Relaxed surfaces of GeTeBi22In24 (P4mm)

Miller indices refer to the conventional cell with roughly a = 10.0 Å, c = 14.2 Å. A slab's termination, or an adsorbate's site, needn't be the most stable one. Unless it was free, the lattice is the bulk crystal's, which may come from another functional.

A (001) slab (22 Bi, 1 Ge, 24 In and 1 Te atoms), relaxed in r2SCAN with the first 24 atoms held:
48
Lattice="9.7032 0 0 0 9.7032 0 0 0 28.6341" pbc="T T F"
Bi 0 0 11.017
Bi 4.852 0 11
Bi 0 4.852 11
Bi 4.852 4.852 11.011
Bi 2.442 2.442 12.409
Bi 7.261 2.442 12.409
Bi 2.442 7.261 12.409
Bi 7.261 7.261 12.409
In 2.433 0 14.28
In 7.27 0 14.28
In 0 2.433 14.28
In 4.852 2.438 14.326
In 2.438 4.852 14.326
In 7.265 4.852 14.326
In 0 7.27 14.28
In 4.852 7.265 14.326
Bi 0 0 16.164
Bi 4.852 0 16.196
Bi 0 4.852 16.196
Bi 4.852 4.852 16.229
Bi 2.379 2.379 17.597
Bi 7.325 2.379 17.597
Bi 2.379 7.325 17.597
Bi 7.325 7.325 17.597
Bi 2.424 2.424 7.235
Bi 7.279 2.424 7.235
Bi 2.424 7.279 7.235
Bi 7.279 7.279 7.235
In 2.421 0 9.074
In 7.282 0 9.074
In 0 2.421 9.074
In 4.852 2.426 9.069
In 2.426 4.852 9.069
In 7.277 4.852 9.069
In 0 7.282 9.074
In 4.852 7.277 9.069
In 4.852 2.277 19.386
In 2.277 4.852 19.386
In 7.426 4.852 19.386
In 4.852 7.426 19.386
In 2.284 0 19.671
In 7.419 0 19.671
In 0 2.284 19.671
In 0 7.419 19.671
Te 4.852 4.852 20.976
Ge 0 0 21.335
Bi 4.852 0 21.365
Bi 0 4.852 21.365

A (001) slab (22 Bi, 1 Ge, 24 In and 1 Te atoms), relaxed in r2SCAN with the first 28 atoms held:
48
Lattice="9.7032 0 0 0 9.7032 0 0 0 28.6341" pbc="T T F"
Ge 0 0 6.049
Bi 4.852 0 6.019
Bi 0 4.852 6.019
Te 4.852 4.852 6.408
In 2.284 0 7.713
In 7.419 0 7.713
In 0 2.284 7.713
In 0 7.419 7.713
In 4.852 2.277 7.998
In 2.277 4.852 7.998
In 7.426 4.852 7.998
In 4.852 7.426 7.998
Bi 2.379 2.379 9.787
Bi 7.325 2.379 9.787
Bi 2.379 7.325 9.787
Bi 7.325 7.325 9.787
Bi 0 0 11.22
Bi 4.852 0 11.188
Bi 0 4.852 11.188
Bi 4.852 4.852 11.156
In 2.433 0 13.105
In 7.27 0 13.105
In 0 2.433 13.105
In 4.852 2.438 13.058
In 2.438 4.852 13.058
In 7.265 4.852 13.058
In 0 7.27 13.105
In 4.852 7.265 13.058
Bi 2.441 2.441 14.98
Bi 7.262 2.441 14.98
Bi 2.441 7.262 14.98
Bi 7.262 7.262 14.98
Bi 0 0 16.525
Bi 4.852 0 16.529
Bi 0 4.852 16.529
Bi 4.852 4.852 16.538
In 2.424 0 18.45
In 7.28 0 18.45
In 0 2.424 18.45
In 0 7.28 18.45
In 4.852 2.423 18.456
In 2.423 4.852 18.456
In 7.28 4.852 18.456
In 4.852 7.28 18.456
Bi 2.423 2.423 20.295
Bi 7.28 2.423 20.295
Bi 2.423 7.28 20.295
Bi 7.28 7.28 20.295

A (001) slab (22 Bi, 1 Ge, 24 In and 1 Te atoms), relaxed in r2SCAN with the first 28 atoms held:
48
Lattice="9.7032 0 0 0 9.7032 0 0 0 28.6341" pbc="T T F"
Bi 2.424 2.424 5.985
Bi 7.279 2.424 5.985
Bi 2.424 7.279 5.985
Bi 7.279 7.279 5.985
In 2.421 0 7.824
In 7.282 0 7.824
In 0 2.421 7.824
In 4.852 2.426 7.819
In 2.426 4.852 7.819
In 7.277 4.852 7.819
In 0 7.282 7.824
In 4.852 7.277 7.819
Bi 4.852 0 9.75
Bi 0 4.852 9.75
Bi 0 0 9.767
Bi 4.852 4.852 9.761
Bi 2.442 2.442 11.159
Bi 7.261 2.442 11.159
Bi 2.442 7.261 11.159
Bi 7.261 7.261 11.159
In 2.433 0 13.03
In 7.27 0 13.03
In 0 2.433 13.03
In 0 7.27 13.03
In 4.852 2.438 13.076
In 2.438 4.852 13.076
In 7.265 4.852 13.076
In 4.852 7.265 13.076
Bi 0 0 14.918
Bi 4.852 0 14.934
Bi 0 4.852 14.934
Bi 4.852 4.852 14.976
Bi 2.372 2.372 16.456
Bi 7.331 2.372 16.456
Bi 2.372 7.331 16.456
Bi 7.331 7.331 16.456
In 4.852 2.284 18.214
In 2.284 4.852 18.214
In 7.419 4.852 18.214
In 4.852 7.419 18.214
In 2.28 0 18.526
In 7.423 0 18.526
In 0 2.28 18.526
In 0 7.423 18.526
Te 4.852 4.852 19.825
Ge 0 0 20.22
Bi 4.852 0 20.206
Bi 0 4.852 20.206
